Relaxed surfaces of PaPt3Ge (P4mm)

Miller indices refer to the conventional cell with roughly a = 4.0 Å, c = 5.7 Å. A slab's termination, or an adsorbate's site, needn't be the most stable one. Unless it was free, the lattice is the bulk crystal's, which may come from another functional.

A (001) slab (2 Ge, 2 Pa and 6 Pt atoms), relaxed in RPBE with the first 5 atoms held:
10
Lattice="4.0721 0 0 0 4.0721 0 0 0 25.2497" pbc="T T F"
Pt 2.036 0 10.17
Pt 0 2.036 10.17
Ge 2.036 2.036 11.67
Pa 0 0 13.58
Pt 2.036 2.036 14.096
Pa 0 0 7.965
Pt 2.036 2.036 8.127
Pt 2.036 0 15.982
Pt 0 2.036 15.982
Ge 2.036 2.036 17.541

A (001) slab with C added as an adsorbate (1 C, 4 Ge, 4 Pa and 12 Pt atoms), relaxed in RPBE with the first 12 atoms held:
21
Lattice="4.0721 4.0721 0 -4.0721 4.0721 0 0 0 25.2497" pbc="T T F"
Ge -2.036 2.036 6.459
Ge 2.036 2.036 6.459
Pt 0 2.036 8.018
Pt -2.036 4.072 8.018
Pt 2.036 4.072 8.018
Pt 0 6.108 8.018
Pt -2.036 2.036 9.904
Pt 2.036 2.036 9.904
Pa 0 0 10.42
Pa 0 4.072 10.42
Ge -2.036 2.036 12.33
Ge 2.036 2.036 12.33
Pt 0 6.108 13.735
Pt -2.036 4.072 13.773
Pt 2.036 4.072 13.773
Pt 0 2.036 13.894
Pt -1.983 6.108 15.808
Pt 1.983 6.108 15.808
Pa 0 0.054 16.143
Pa 0 4.018 16.143
C 0 6.108 16.988

A (001) slab with C added as an adsorbate (1 C, 4 Ge, 4 Pa and 12 Pt atoms), relaxed in RPBE with the first 12 atoms held:
21
Lattice="4.0721 4.0721 0 -4.0721 4.0721 0 0 0 25.2497" pbc="T T F"
Ge -2.036 2.036 6.459
Ge 2.036 2.036 6.459
Pt 0 2.036 8.018
Pt -2.036 4.072 8.018
Pt 2.036 4.072 8.018
Pt 0 6.108 8.018
Pt -2.036 2.036 9.904
Pt 2.036 2.036 9.904
Pa 0 0 10.42
Pa 0 4.072 10.42
Ge -2.036 2.036 12.33
Ge 2.036 2.036 12.33
Pt 0.016 2.036 13.77
Pt -2.032 4.071 13.777
Pt 2.04 4.073 13.777
Pt -0.001 6.108 13.764
Pt -1.91 6.108 15.818
Pt 1.889 6.108 15.762
Pa 0.006 0.096 16.184
Pa 0.006 3.976 16.184
C -0.57 2.036 17.12
